Relaxed point defects in Y2ScN3 (P-3m1)

Each is one defect in a periodic cell, named by the atoms that it adds and removes. Nearby atoms may have rearranged, and its site needn't be the most stable one. Unless it was free, the lattice is the bulk crystal's, which may come from another functional.

One interstitial Mg atom (MgN27Sc9Y18, charge +2), loosely relaxed in r2SCAN:
55
Lattice="5.0595 -2.9211 -8.2559 0 5.8422 -8.2559 5.0595 2.9211 8.2559" pbc="T T T"
Sc 5.059 2.919 -16.48
N 5.068 2.924 -12.407
Y 5.029 0.986 -11.025
Y 3.368 3.862 -11.029
Y 6.729 3.885 -10.893
N 3.369 1.943 -9.556
N 5.026 -0.933 -9.529
N 6.688 1.951 -9.529
N 1.705 4.815 -9.526
N 5.035 4.818 -9.528
N 8.429 4.865 -9.505
Sc 3.371 0.018 -8.266
Sc 6.423 0.184 -8.333
Sc 1.698 2.91 -8.266
Sc 5.039 2.904 -8.264
Sc 3.368 5.455 -8.333
Sc 8.431 2.924 -8.227
Sc 6.74 5.844 -8.225
N 5.025 0.991 -6.997
N 3.372 3.848 -6.996
N 6.75 3.89 -6.982
Y 5.056 4.871 -5.552
Y 8.43 4.867 -5.591
Y 5.059 -0.977 -5.549
Y 3.371 1.945 -5.515
Y 6.745 1.943 -5.549
Y 1.683 4.871 -5.547
N 8.43 2.907 -4.152
N 6.736 5.845 -4.152
N 3.372 -0.007 -4.135
N 6.736 0.003 -4.078
N 1.682 2.92 -4.137
N 5.061 2.919 -4.133
N 3.373 5.831 -4.074
Y 6.769 3.908 -2.775
Y 1.693 0.977 -2.673
Y 5.045 0.977 -2.668
Y 3.368 3.884 -2.673
Y 8.429 0.988 -2.638
Y 5.073 6.805 -2.644
N 3.368 1.951 -1.373
N 6.773 1.986 -1.269
N 5.111 4.874 -1.269
Sc 5.38 3.117 -0.079
Mg 3.38 1.934 0.554
N 1.72 0.985 1.267
N 5.03 0.983 1.276
N 8.432 0.969 1.275
N 3.379 3.848 1.269
N 6.781 3.915 1.259
N 5.056 6.813 1.275
Y 6.735 1.945 2.703
Y 5.054 4.862 2.709
Y 3.364 1.948 3.025
N 5.064 2.921 4.186
